Relaxed crystal structures

ThSnI6 (P-31c), relaxed in r2SCAN+rVV10:
{"group": "P-31c", "cell": {"a": 7.749, "c": 13.792}, "sites": [["Th", "2c", "1/3", "2/3", 0.25], ["Sn", "2a", 0, 0, 0.25], ["I", "12i", 0.3335, 0.3419, 0.3782]]}

ThZrI8 (I-4), relaxed in r2SCAN+rVV10:
{"group": "I-4", "cell": {"a": 7.155, "c": 14.538}, "sites": [["Th", "2a", 0, 0, 0], ["Zr", "2d", 0, 0.5, 0.75], ["I", "8g", 0.3448, 0.2203, 0.076], ["I", "8g", 0.1765, 0.7852, 0.1814]]}

ThI3Br (P41), relaxed in r2SCAN+rVV10:
{"group": "P4_1", "cell": {"a": 7.151, "c": 14.582}, "sites": [["Th", "4a", 0.7663, 0.7557, 0.125], ["Br", "4a", 0.0831, 0.9651, 0.2064], ["I", "4a", 0.5844, 0.4617, 0.6976], ["I", "4a", 0.4023, 0.0145, 0.8008], ["I", "4a", 0.9167, 0.5154, 0.3005]]}

ThI3Cl (P41), relaxed in r2SCAN+rVV10:
{"group": "P4_1", "cell": {"a": 7.066, "c": 14.442}, "sites": [["Th", "4a", 0.7784, 0.7592, 0.125], ["Cl", "4a", 0.0815, 0.9541, 0.2108], ["I", "4a", 0.5814, 0.453, 0.6961], ["I", "4a", 0.3921, 0.0088, 0.8022], ["I", "4a", 0.9205, 0.5097, 0.3016]]}

Th2I5BrCl2 (P1), relaxed in r2SCAN+rVV10:
{"group": "P1", "cell": {"a": 7.022, "b": 7.024, "c": 14.282, "alpha": 90.1, "beta": 90.22, "gamma": 89.79}, "sites": [["Th", "1a", 0.7784, 0.7592, 0.125], ["Th", "1a", 0.2321, 0.7788, 0.372], ["Th", "1a", 0.2193, 0.2365, 0.6182], ["Th", "1a", 0.7564, 0.2185, 0.8713], ["Cl", "1a", 0.0826, 0.9621, 0.207], ["Cl", "1a", 0.0354, 0.0894, 0.4525], ["Cl", "1a", 0.9136, 0.0433, 0.7035], ["Cl", "1a", 0.9544, 0.9153, 0.9579], ["I", "1a", 0.5764, 0.4553, 0.6932], ["I", "1a", 0.5444, 0.5801, 0.9443], ["I", "1a", 0.4192, 0.5432, 0.1955], ["I", "1a", 0.4567, 0.4225, 0.4445], ["I", "1a", 0.3942, -0.0016, 0.7934], ["I", "1a", 0.988, 0.3886, 0.0535], ["I", "1a", 0.6055, 0.9906, 0.3041], ["I", "1a", -0.0046, 0.6048, 0.5448], ["Br", "1a", 0.9263, 0.5408, 0.2945], ["Br", "1a", 0.4502, 0.9239, 0.5437], ["I", "1a", 0.0777, 0.4866, 0.7985], ["I", "1a", 0.5043, 0.0771, 0.0486]]}

ThI3Cl (P21/c), relaxed in r2SCAN+rVV10:
{"group": "P2_1/n", "cell": {"a": 13.978, "b": 7.842, "c": 7.237, "beta": 105.72}, "sites": [["Th", "4e", 0.1849, -0.0358, 0.1815], ["I", "4e", 0.0295, 0.9131, 0.7741], ["I", "4e", 0.2251, 0.1926, 0.5591], ["I", "4e", 0.0964, 0.6273, 0.3084], ["Cl", "4e", 0.1644, 0.291, 0.0364]]}

ThI3Cl (P-1), relaxed in r2SCAN+rVV10:
{"group": "P-1", "cell": {"a": 6.972, "b": 7.429, "c": 8.262, "alpha": 111.58, "beta": 71.24, "gamma": 83.74}, "sites": [["Th", "2i", 0.8857, 0.877, 0.7571], ["Cl", "2i", 0.0963, 0.1482, 0.9129], ["I", "2i", 0.4814, 0.7325, 0.8926], ["I", "2i", 0.1548, 0.443, 0.6299], ["I", "2i", 0.7104, 0.1466, 0.5869]]}
